Relaxed structures from a DFT study of interstitial H near the interface of SiO2 on 4H-SiC(1-100)

They can include metastable forms and reference structures, such as a clean host or a free molecule. Learned potentials proposed many of the starting structures, and made any amorphous part.

A periodic cell (C80H5O69Si112, net moment 1 μB), relaxed in r2SCAN:
266
Lattice="12.3112 0 0 0 10.0772 0 -0.1149 0.7693 25.09" pbc="T T T"
Si 7.622 5.171 0.183
Si 4.526 5.284 0.171
C 7.759 7.076 0.199
C 1.486 7.183 0.236
C 4.599 7.197 0.155
H 3.029 10.033 0.171
Si 10.745 5.147 0.348
Si 1.476 5.292 0.306
C 10.74 7.039 0.374
C 6.072 4.582 1.048
Si 6.159 7.778 1.049
Si 6.09 2.698 1.133
Si 3.023 2.786 1.118
C 9.149 4.545 1.127
Si 3.05 7.766 1.128
Si 9.179 2.701 1.223
Si 12.291 2.652 1.153
C 12.297 4.538 1.169
C 3.031 4.68 1.179
Si 9.209 7.763 1.196
Si 12.278 7.763 1.183
C 3.037 9.634 1.195
C 12.229 9.641 1.189
C 6.161 9.661 1.156
C 9.186 9.658 1.176
Si 1.493 0.199 2.038
Si 4.586 0.208 2.019
C 1.523 2.091 2.027
C 4.546 2.107 2.002
Si 7.657 0.195 2.086
Si 10.718 0.19 2.092
C 7.625 2.091 2.064
C 10.739 2.085 2.067
C 6.142 7.123 2.849
Si 6.102 5.223 2.87
Si 9.173 5.217 2.913
Si 12.277 5.205 2.944
Si 3.038 5.255 2.943
C 3.046 7.143 2.916
C 9.2 7.114 2.946
C 12.28 7.106 2.942
Si 1.505 2.712 3.813
Si 4.561 2.715 3.795
Si 7.639 2.711 3.824
Si 10.734 2.709 3.83
C 1.505 4.601 3.836
C 4.577 4.606 3.802
C 7.634 4.6 3.796
C 10.72 4.596 3.811
Si 7.655 7.742 3.809
Si 10.741 7.738 3.834
Si 1.506 7.752 3.823
Si 4.595 7.758 3.779
C 1.492 9.64 3.819
C 4.586 9.646 3.801
C 7.659 9.63 3.844
C 10.729 9.627 3.85
Si 3.039 0.189 4.697
Si 6.113 0.192 4.707
Si 9.194 0.189 4.729
Si 12.272 0.191 4.72
C 3.035 2.085 4.698
C 6.099 2.086 4.692
C 9.188 2.085 4.705
C 12.274 2.088 4.709
Si 1.495 5.231 5.611
Si 4.576 5.232 5.58
Si 7.643 5.231 5.579
Si 10.725 5.231 5.592
C 1.501 7.126 5.606
C 4.587 7.129 5.569
C 7.654 7.124 5.587
C 10.736 7.122 5.607
Si 3.028 2.71 6.471
Si 6.104 2.708 6.464
Si 9.191 2.713 6.477
Si 12.262 2.714 6.485
C 3.04 4.6 6.492
C 6.105 4.596 6.464
C 9.187 4.602 6.47
C 12.259 4.603 6.491
Si 3.048 7.746 6.48
Si 6.12 7.75 6.473
Si 9.195 7.752 6.486
Si 12.27 7.751 6.501
C 3.035 9.634 6.479
C 6.117 9.637 6.481
C 9.201 9.639 6.499
C 12.27 9.639 6.497
C 4.563 2.081 7.343
C 7.649 2.085 7.343
C 1.488 2.086 7.365
C 10.725 2.1 7.38
Si 1.497 10.267 7.377
Si 4.574 10.262 7.36
Si 7.659 10.269 7.369
Si 10.738 10.279 7.392
Si 6.105 5.226 8.235
Si 9.19 5.242 8.245
C 6.128 7.12 8.245
Si 3.04 5.226 8.28
Si 12.246 5.239 8.272
C 3.051 7.119 8.269
C 9.195 7.133 8.262
C 12.265 7.13 8.287
Si 1.484 2.704 9.134
Si 4.563 2.704 9.104
Si 7.644 2.711 9.108
C 7.643 4.601 9.095
Si 4.608 7.733 9.15
Si 7.661 7.753 9.148
C 4.581 9.619 9.129
C 7.669 9.635 9.142
Si 10.71 2.741 9.174
C 1.472 4.593 9.151
C 4.588 4.593 9.17
C 10.706 4.634 9.182
Si 1.506 7.747 9.153
Si 10.718 7.76 9.181
C 1.496 9.631 9.159
C 10.747 9.647 9.174
C 6.097 2.068 9.945
C 3.019 2.049 9.984
C -0.035 2.083 10.042
C 9.166 2.08 10.011
Si 3.047 10.225 10.029
Si 6.119 10.262 9.993
Si 9.205 10.279 10.045
Si -0.028 10.266 10.085
Si 7.628 5.245 10.843
Si 1.477 5.24 10.917
C 1.516 7.13 10.932
C 4.655 7.104 10.941
C 7.673 7.139 10.934
Si 4.632 5.21 10.983
Si 10.679 5.27 11
C 10.699 7.172 10.991
Si 11.815 2.949 11.617
Si 3.035 2.695 11.708
Si 6.078 2.678 11.687
Si 9.182 2.708 11.779
C 3.015 4.576 11.755
C 6.192 4.55 11.848
C 9.091 4.586 11.801
Si 3.106 7.683 11.792
Si -0.033 7.766 11.812
Si 6.171 7.797 11.836
C 3.086 9.556 11.808
C 6.141 9.668 11.761
C 9.222 9.7 11.838
C 12.247 4.713 11.915
Si 9.168 7.828 11.871
C -0.008 9.645 11.892
C 4.574 2.089 12.592
C 7.592 2.117 12.612
Si 4.608 10.273 12.657
Si 7.649 10.335 12.666
C 10.673 2.067 12.751
Si 1.594 10.145 12.752
Si 10.765 10.278 12.806
C 1.815 1.938 12.983
H 0.842 2.439 13.065
O 8.651 4.986 13.164
O 3.247 6.898 13.248
O -0.044 7.103 13.319
Si 7.121 4.448 13.523
Si 2.987 5.298 13.46
O 6.388 7.493 13.469
O 8.979 7.58 13.508
Si 0.08 5.505 13.621
H 10.671 2.506 13.755
O 7.306 2.835 13.865
H 4.63 9.828 14.068
Si 4.007 2.735 14.207
O 1.551 5.136 14.184
O 1.725 9.473 14.211
O 7.608 9.733 14.186
O 2.452 2.181 14.253
O 4.021 4.385 14.32
Si 7.66 8.105 14.337
O 10.863 9.789 14.373
O 11.388 5.119 14.827
O 6.541 5.057 14.866
O 4.664 2.177 15.546
Si 1.788 8.895 15.705
O 2.826 7.641 15.819
O 7.662 7.831 15.93
Si 11.217 9.388 15.913
O 0.251 8.473 16.042
Si 11.433 4.701 16.394
Si 6.204 5.151 16.441
O 11.085 3.119 16.463
O 5.187 6.409 16.558
O 9.966 8.685 16.625
O 2.343 10.066 16.702
O 11.556 0.623 16.774
Si 4.044 7.48 16.895
Si 4.375 2.841 16.996
O 3.055 3.777 17.059
O 0.592 4.907 17.081
O 7.653 5.232 17.086
O 4.663 8.991 17.124
O 5.594 3.863 17.224
O 10.311 5.5 17.223
Si 8.511 8.356 17.248
Si 11.749 2.032 17.464
O 0.993 2.397 17.715
Si 3.621 10.125 17.714
Si 1.636 3.884 17.808
O 4.236 1.532 17.945
Si 8.902 5.541 18.018
O 7.779 9.638 17.977
O 3.303 7.06 18.278
O 8.675 7.139 18.347
O 11.067 2.134 18.917
O 8.905 4.375 19.161
O 3.17 9.583 19.175
O 1.891 4.309 19.348
Si 8.041 10.209 19.509
Si 3.353 8.019 19.586
O 9.616 9.796 19.613
O 7.916 1.793 19.788
O 4.839 7.821 20.174
Si 8.588 3.253 20.323
O 11.714 8.156 20.338
Si 11.315 2.16 20.519
O 2.11 7.618 20.506
O 7.047 9.328 20.498
Si 10.696 9.376 20.738
Si 1.253 4.333 20.836
O 0.245 3.077 20.981
O 0.423 5.726 21.012
O 11.563 10.719 21.041
O 9.943 2.798 21.091
Si 0.625 7.336 21.067
Si 6.136 8.084 21.092
O 6.947 6.681 21.242
O 7.808 4.179 21.443
O 2.463 4.15 21.931
O 9.697 8.98 21.937
Si 7.815 5.65 22.162
O 9.254 6.432 22.349
O 0.609 7.877 22.578
O 5.513 8.345 22.556
Si 9.388 7.899 23.066
O 2.93 8.957 23.109
Si 2.747 4.511 23.483
Si 1.398 8.784 23.641
Si 4.467 8.931 23.617
O 4.095 5.425 23.75
O 7.317 5.472 23.709
O 0.758 10.298 23.678
O 4.948 10.502 23.738
O 7.635 0.903 23.855
O 10.484 0.874 23.885
O 1.457 5.42 23.895
O 8.009 8.249 23.898
H 10.686 5.498 24.029
O 10.66 8.135 24.048
Si 11.976 1.036 24.559
Si 6.159 1.123 24.551
Si 9.06 1.209 24.597
O 2.858 3.264 24.56
O 5.949 2.733 24.742
O -0.097 2.655 24.761
O 9.07 2.831 24.811

A periodic cell (C80H5O69Si112, charge -1), relaxed in r2SCAN:
266
Lattice="12.3112 0 0 0 10.0772 0 -0.1149 0.7693 25.09" pbc="T T T"
C 4.615 7.188 0.147
Si 7.634 5.169 0.194
Si 4.542 5.274 0.172
C 7.771 7.073 0.198
C 1.498 7.178 0.225
H 3.043 10.028 0.16
Si 10.758 5.141 0.342
Si 1.489 5.288 0.308
C 10.752 7.033 0.36
C 6.087 4.574 1.048
Si 6.173 7.772 1.048
Si 12.305 2.647 1.148
Si 6.107 2.69 1.13
Si 3.038 2.778 1.129
C 9.164 4.54 1.121
Si 3.064 7.761 1.121
C 6.177 9.655 1.148
Si 9.194 2.695 1.218
C -0.003 4.533 1.162
C 3.045 4.673 1.175
Si 9.225 7.758 1.19
Si 12.29 7.757 1.174
C 3.052 9.629 1.183
C 12.243 9.635 1.178
C 9.202 9.653 1.168
Si 1.507 0.192 2.032
Si 4.601 0.202 2.012
C 1.535 2.084 2.022
C 4.564 2.099 1.996
Si 7.674 0.188 2.083
Si 10.733 0.185 2.087
C 7.644 2.085 2.058
C 10.753 2.079 2.06
C 6.161 7.116 2.841
Si 3.055 5.249 2.938
Si 6.124 5.216 2.868
Si 9.192 5.21 2.91
Si 12.29 5.198 2.939
C 3.062 7.138 2.904
C 9.217 7.107 2.936
C 12.293 7.1 2.929
Si 1.518 2.706 3.809
Si 4.58 2.71 3.79
Si 7.662 2.705 3.825
Si 10.75 2.702 3.827
C 1.519 4.595 3.822
C 4.6 4.6 3.78
C 7.657 4.593 3.793
C 10.735 4.589 3.803
Si 1.52 7.746 3.815
Si 7.675 7.734 3.807
Si 10.756 7.731 3.831
Si 4.613 7.753 3.77
C 1.506 9.634 3.806
C 4.602 9.641 3.788
C 7.677 9.622 3.836
C 10.743 9.619 3.841
Si 3.053 0.186 4.686
Si 6.129 0.186 4.699
Si 9.212 0.179 4.731
Si 12.286 0.183 4.716
C 3.05 2.08 4.682
C 6.119 2.079 4.679
C 9.21 2.077 4.71
C 12.287 2.08 4.699
C 4.608 7.125 5.548
Si 1.514 5.225 5.601
Si 4.603 5.227 5.554
Si 7.673 5.223 5.586
Si 10.745 5.222 5.59
C 1.517 7.121 5.59
C 7.678 7.116 5.58
C 10.752 7.114 5.597
C 3.078 4.599 6.44
C 6.127 4.59 6.443
Si 3.044 2.712 6.458
Si 6.126 2.703 6.452
Si 9.219 2.703 6.494
Si 12.278 2.71 6.48
C 9.219 4.592 6.483
C 12.272 4.597 6.474
Si -0.026 7.739 6.498
Si 3.066 7.747 6.462
Si 6.138 7.743 6.462
Si 9.217 7.737 6.493
C -0.028 9.628 6.484
C 3.048 9.635 6.458
C 6.131 9.631 6.466
C 9.218 9.627 6.496
C 1.496 2.085 7.345
C 4.585 2.079 7.313
C 7.665 2.073 7.337
Si 4.586 10.262 7.344
C 10.759 2.083 7.398
Si 1.506 10.274 7.363
Si 7.671 10.257 7.362
Si 10.758 10.261 7.398
Si 3.072 5.228 8.228
Si 6.124 5.22 8.217
C 3.071 7.126 8.232
C 6.145 7.114 8.226
Si -0.032 5.216 8.276
Si 9.232 5.216 8.287
C -0.03 7.115 8.274
C 9.221 7.113 8.269
C 1.546 4.594 9.029
Si 1.479 2.727 9.125
Si 4.579 2.71 9.071
Si 7.659 2.698 9.11
C 4.607 4.597 9.138
C 7.653 4.583 9.07
Si 4.617 7.732 9.126
Si 7.675 7.736 9.143
Si 1.528 7.764 9.126
C 4.585 9.618 9.107
C 7.671 9.621 9.128
C 1.494 9.657 9.135
Si 10.755 2.716 9.204
C 10.757 4.591 9.237
Si 10.749 7.728 9.198
C 10.764 9.63 9.175
C 3.038 2.06 9.911
C 6.098 2.063 9.935
C 9.185 2.054 10.002
Si 3.048 10.242 10.002
Si 9.211 10.25 10.032
Si 6.119 10.259 9.978
Si -0.025 10.299 10.096
C -0.024 2.149 10.164
Si 7.614 5.213 10.818
Si 1.41 5.261 10.792
C 4.659 7.114 10.911
C 7.666 7.108 10.919
C 1.557 7.174 10.871
Si 4.607 5.218 10.96
C 10.736 7.119 11.012
Si 10.804 5.214 11.115
Si 2.987 2.727 11.61
Si 6.035 2.672 11.686
C 9.069 4.535 11.706
C 2.985 4.603 11.707
Si 3.103 7.711 11.741
C 6.118 9.668 11.744
Si 9.176 2.653 11.773
C 6.167 4.539 11.821
Si 0.016 7.752 11.774
Si 6.163 7.794 11.813
C 3.062 9.587 11.79
C 9.189 9.631 11.806
Si 9.17 7.763 11.856
C -0.022 9.615 11.867
Si 12.21 2.768 12.081
C 4.488 2.1 12.569
C 7.563 2.097 12.6
Si 4.574 10.29 12.637
Si 7.633 10.311 12.642
C 10.644 1.936 12.731
C 1.584 2.066 12.689
C 11.583 4.457 12.669
Si 1.548 10.23 12.685
Si 10.724 10.187 12.768
O 8.654 4.928 13.103
O 3.241 6.935 13.2
H 10.735 4.176 13.31
O 0.052 7.178 13.306
Si 2.941 5.34 13.409
Si 7.118 4.43 13.468
O 6.374 7.504 13.45
O 8.965 7.529 13.498
H 10.525 2.276 13.767
Si 0.043 5.639 13.832
O 7.28 2.821 13.859
O 2.137 2.485 13.995
H 4.621 9.836 14.045
Si 3.775 2.792 14.111
O 1.558 5.25 14.235
O 1.705 9.716 14.22
O 7.614 9.719 14.167
O 3.979 4.422 14.286
Si 7.658 8.09 14.312
O 10.796 9.685 14.341
O 6.578 5.121 14.791
O 11.478 5.63 15.2
O 4.294 2.127 15.47
O 2.82 7.761 15.743
Si 1.786 9.027 15.669
O 7.675 7.846 15.915
Si 11.181 9.434 15.892
O 0.261 8.597 16.053
Si 6.186 5.171 16.345
O 11.136 3.312 16.465
O 5.148 6.417 16.494
O 11.463 0.767 16.632
Si 11.459 4.901 16.619
O 9.974 8.723 16.697
O 2.357 10.136 16.727
Si 4.029 7.526 16.815
Si 4.305 2.852 16.91
O 5.589 3.81 16.997
O 3.051 3.852 17.116
O 7.613 5.257 17.062
O 4.684 9.019 17.078
Si 8.484 8.386 17.244
Si 11.731 2.127 17.399
O 0.6 5.019 17.355
O 10.293 5.545 17.514
O 0.983 2.441 17.695
Si 3.665 10.161 17.694
O 4.285 1.569 17.912
Si 1.653 3.908 17.897
O 7.743 9.676 17.96
Si 8.788 5.575 18.088
O 3.28 7.111 18.201
O 8.546 7.182 18.373
O 11.049 2.166 18.865
O 8.705 4.389 19.207
O 3.25 9.611 19.167
O 1.981 4.224 19.444
Si 3.357 8.029 19.533
Si 7.998 10.199 19.504
O 9.576 9.792 19.609
O 7.849 1.771 19.821
O 4.824 7.754 20.146
O 11.697 8.15 20.333
Si 8.508 3.235 20.351
O 2.092 7.653 20.438
Si 11.281 2.17 20.47
O 7.016 9.291 20.48
Si 10.674 9.373 20.718
Si 1.254 4.306 20.878
O 11.536 0.649 20.989
O 9.905 2.796 21.046
O 0.194 3.087 20.979
O 0.457 5.725 21.007
Si 0.631 7.341 21.04
Si 6.115 8.04 21.068
O 6.932 6.641 21.233
O 7.77 4.131 21.522
O 9.69 8.97 21.928
O 2.447 4.093 21.978
Si 7.798 5.63 22.178
O 9.239 6.418 22.34
O 5.496 8.314 22.53
O 0.634 7.875 22.555
Si 9.384 7.887 23.056
O 2.942 8.958 23.104
Si 2.756 4.492 23.509
Si 1.409 8.778 23.631
Si 4.48 8.918 23.609
O 7.306 5.479 23.723
O 0.764 10.29 23.663
O 4.977 10.484 23.722
O 7.653 0.897 23.846
O 4.107 5.406 23.752
O 10.498 0.868 23.874
O 1.469 5.414 23.9
O 8.009 8.238 23.891
H 10.698 5.492 24.021
O 10.663 8.121 24.03
Si 6.178 1.113 24.546
Si 11.988 1.031 24.552
Si 9.076 1.204 24.592
O 2.87 3.244 24.575
O 5.966 2.724 24.737
O -0.084 2.651 24.753
O 9.086 2.827 24.802

A periodic cell (C80H5O69Si112, charge -1), relaxed in r2SCAN:
266
Lattice="12.3112 0 0 0 10.0772 0 -0.1149 0.7693 25.09" pbc="T T T"
C 4.601 7.187 0.147
Si 7.62 5.165 0.185
Si 4.525 5.273 0.168
C 7.759 7.069 0.198
C 1.485 7.175 0.227
H 3.029 10.023 0.163
Si 10.745 5.138 0.345
Si 1.474 5.284 0.305
C 10.74 7.03 0.366
C 6.071 4.572 1.044
Si 6.159 7.768 1.049
Si 12.291 2.642 1.149
Si 6.092 2.687 1.127
Si 3.023 2.775 1.115
C 9.148 4.536 1.121
Si 3.05 7.756 1.124
C 6.162 9.651 1.149
Si 9.18 2.691 1.218
C 12.296 4.529 1.165
C 3.03 4.67 1.174
Si 9.211 7.754 1.194
Si 12.278 7.753 1.18
C 3.038 9.624 1.187
C 9.188 9.648 1.17
C 12.23 9.631 1.182
Si 1.494 0.188 2.036
Si 4.587 0.198 2.015
C 1.524 2.081 2.019
C 4.548 2.096 1.991
Si 7.659 0.184 2.083
Si 10.719 0.18 2.09
C 7.626 2.081 2.054
C 10.739 2.075 2.059
C 6.143 7.111 2.844
Si 3.039 5.243 2.942
Si 6.104 5.211 2.872
Si 9.176 5.206 2.913
Si 12.278 5.193 2.944
C 3.047 7.132 2.908
C 9.203 7.102 2.94
C 12.281 7.095 2.935
Si 1.507 2.699 3.81
Si 4.564 2.703 3.789
Si 7.643 2.699 3.82
Si 10.736 2.695 3.827
C 1.506 4.589 3.833
C 4.579 4.594 3.796
C 7.637 4.587 3.793
C 10.722 4.584 3.808
Si 1.507 7.74 3.822
Si 4.596 7.746 3.777
Si 7.658 7.729 3.807
Si 10.743 7.726 3.834
C 1.494 9.628 3.811
C 4.588 9.634 3.792
C 7.661 9.617 3.835
C 10.73 9.614 3.843
Si 3.041 0.178 4.693
Si 6.116 0.179 4.701
Si 9.196 0.175 4.727
Si 12.274 0.179 4.72
C 3.041 2.074 4.683
C 6.103 2.074 4.68
C 9.189 2.072 4.696
C 12.276 2.075 4.697
Si 1.495 5.217 5.616
Si 4.577 5.219 5.581
Si 7.651 5.218 5.584
Si 10.731 5.216 5.596
C 1.503 7.113 5.599
C 4.589 7.116 5.561
C 7.659 7.11 5.58
C 10.739 7.108 5.601
Si 3.03 2.696 6.464
Si 6.111 2.694 6.456
Si 9.201 2.696 6.478
Si 12.268 2.694 6.485
C 3.042 4.588 6.489
C 6.109 4.583 6.457
C 9.195 4.587 6.473
C 12.26 4.587 6.493
Si 3.049 7.734 6.479
Si 6.123 7.736 6.467
Si 9.2 7.735 6.488
Si 12.272 7.737 6.503
C 3.038 9.622 6.466
C 6.12 9.624 6.469
C 9.203 9.622 6.49
C 12.272 9.624 6.489
C 1.501 2.077 7.339
C 4.574 2.07 7.321
C 7.653 2.07 7.334
Si 4.575 10.252 7.349
C 10.727 2.083 7.368
Si 1.498 10.262 7.375
Si 7.662 10.254 7.361
Si 10.741 10.264 7.393
Si 6.108 5.212 8.232
C 6.132 7.106 8.234
Si 3.032 5.209 8.289
Si 9.207 5.213 8.265
Si 12.252 5.213 8.289
C 3.053 7.104 8.26
C 9.202 7.107 8.26
C 12.265 7.108 8.281
Si 1.436 2.673 9.146
Si 4.567 2.692 9.085
Si 7.66 2.694 9.106
C 7.646 4.583 9.085
Si 4.608 7.723 9.136
Si 7.666 7.737 9.142
C 1.496 9.613 9.145
C 4.582 9.607 9.113
C 7.668 9.621 9.129
Si 10.781 2.688 9.193
C 1.472 4.578 9.161
C 4.592 4.582 9.164
C 10.721 4.594 9.213
Si 1.506 7.736 9.151
Si 10.724 7.74 9.183
C 10.744 9.618 9.161
C 3.028 2.042 9.929
C 6.101 2.058 9.933
C -0.033 2.06 10.016
C 9.188 2.064 9.995
Si 3.04 10.223 10.005
Si 6.117 10.253 9.979
Si 9.213 10.261 10.027
Si -0.034 10.314 10.06
Si 7.642 5.222 10.832
Si 1.447 5.215 10.943
C 1.511 7.117 10.927
C 4.653 7.103 10.922
C 7.671 7.119 10.926
Si 4.628 5.208 10.979
Si 10.726 5.239 11.034
C 10.712 7.14 10.996
Si 2.998 2.691 11.639
Si 6.065 2.666 11.68
C 6.127 9.662 11.747
Si 9.209 2.666 11.76
C 6.199 4.539 11.839
C 9.115 4.546 11.76
C 3.013 4.58 11.757
Si 3.098 7.692 11.772
Si -0.027 7.786 11.801
Si 6.164 7.79 11.821
C 3.062 9.565 11.79
C 9.206 9.671 11.815
Si 9.17 7.801 11.861
C -0.029 9.642 11.854
C 12.242 4.714 12.015
C 4.532 2.088 12.564
C 7.596 2.105 12.593
Si 4.583 10.275 12.636
Si 7.643 10.32 12.642
Si -0.035 2.94 12.702
Si 1.546 10.218 12.684
C 1.645 2.03 12.764
C 10.63 2.046 12.792
Si 10.749 10.268 12.764
O 8.692 4.925 13.138
O 3.295 6.923 13.228
O -0.012 7.208 13.336
Si 7.148 4.425 13.497
Si 2.99 5.332 13.46
O 6.376 7.496 13.458
O 8.963 7.55 13.498
Si 0.086 5.614 13.68
H 10.297 2.278 13.817
O 7.308 2.814 13.858
H 4.618 9.827 14.046
O 2.279 2.353 14.074
Si 3.876 2.756 14.135
H 0.038 3.284 14.156
O 1.576 5.285 14.233
O 1.693 9.649 14.2
O 7.607 9.728 14.167
O 4.02 4.4 14.317
Si 7.654 8.1 14.318
O 10.813 9.743 14.331
O 6.607 5.091 14.833
O 11.38 5.394 14.929
O 4.44 2.131 15.495
Si 1.767 9.007 15.665
O 2.803 7.746 15.762
O 7.662 7.848 15.921
Si 11.181 9.439 15.878
O 0.242 8.573 16.042
Si 11.394 4.833 16.437
Si 6.166 5.181 16.377
O 11.019 3.255 16.482
O 5.135 6.436 16.47
O 11.471 0.735 16.667
O 9.96 8.73 16.652
O 2.332 10.138 16.705
Si 4.018 7.534 16.826
Si 4.296 2.861 16.929
O 3.008 3.831 17.057
O 5.548 3.854 17.076
O 7.561 5.282 17.137
O 4.657 9.033 17.089
O 0.547 4.997 17.155
Si 8.491 8.395 17.238
O 10.253 5.588 17.287
Si 11.686 2.113 17.412
O 0.933 2.46 17.68
Si 3.623 10.169 17.694
Si 1.593 3.935 17.81
O 4.228 1.581 17.933
Si 8.829 5.595 18.043
O 7.753 9.684 17.958
O 3.289 7.102 18.217
O 8.605 7.197 18.367
O 11.028 2.14 18.887
O 8.843 4.41 19.173
O 3.193 9.61 19.16
O 1.889 4.313 19.357
Si 3.344 8.036 19.541
Si 8.009 10.227 19.497
O 9.581 9.807 19.614
O 7.881 1.808 19.789
O 4.819 7.802 20.151
Si 8.553 3.269 20.319
O 11.693 8.168 20.332
Si 11.286 2.173 20.485
O 2.088 7.639 20.451
O 7.015 9.333 20.479
Si 10.671 9.387 20.728
Si 1.236 4.337 20.833
O 11.536 0.657 21.018
O 0.214 3.09 20.957
O 0.417 5.739 21.006
Si 0.616 7.35 21.043
O 9.919 2.814 21.068
Si 6.115 8.08 21.068
O 6.935 6.681 21.229
O 7.779 4.176 21.458
O 2.441 4.14 21.932
O 9.684 8.982 21.935
Si 7.797 5.654 22.16
O 9.24 6.431 22.338
O 5.497 8.338 22.535
O 0.618 7.882 22.558
Si 9.38 7.897 23.06
O 2.93 8.955 23.104
Si 2.738 4.503 23.482
Si 1.397 8.779 23.635
Si 4.467 8.923 23.611
O 4.088 5.416 23.743
O 7.304 5.479 23.706
O 0.756 10.292 23.67
O 4.953 10.492 23.729
O 7.637 0.894 23.848
O 10.485 0.865 23.879
O 1.45 5.415 23.892
O 8.003 8.242 23.895
H 10.685 5.492 24.024
O 10.657 8.124 24.038
Si 6.162 1.113 24.547
Si 11.975 1.028 24.556
Si 9.061 1.2 24.594
O 2.853 3.255 24.554
O 5.952 2.723 24.733
O -0.098 2.648 24.754
O 9.071 2.823 24.803
